Relaxed crystal structures

LaGeS3 (P21/c), relaxed in r2SCAN:
{"group": "P2_1/c", "cell": {"a": 6.782, "b": 7.669, "c": 11.247, "beta": 124.44}, "sites": [["La", "4e", 0.2139, 0.1254, 0.2528], ["Ge", "4e", 0.1502, 0.604, 0.0711], ["S", "4e", 0.0697, 0.1801, 0.9298], ["S", "4e", 0.2921, 0.6878, 0.9452], ["S", "4e", 0.4193, 0.0198, 0.777]]}

BaRh2Ge4S6 (Pbca), relaxed in HSEsol:
{"group": "Pbca", "cell": {"a": 5.847, "b": 28.934, "c": 5.904}, "sites": [["Ba", "4a", 0, 0, 0], ["Rh", "8c", 0.0105, 0.2011, 0.4985], ["Ge", "8c", 0.0838, 0.6235, 0.9179], ["Ge", "8c", 0.1122, 0.6842, 0.3784], ["S", "8c", 0.0033, 0.5512, 0.0043], ["S", "8c", 0.0099, 0.1131, 0.9644], ["S", "8c", 0.1256, 0.2232, 0.8809]]}
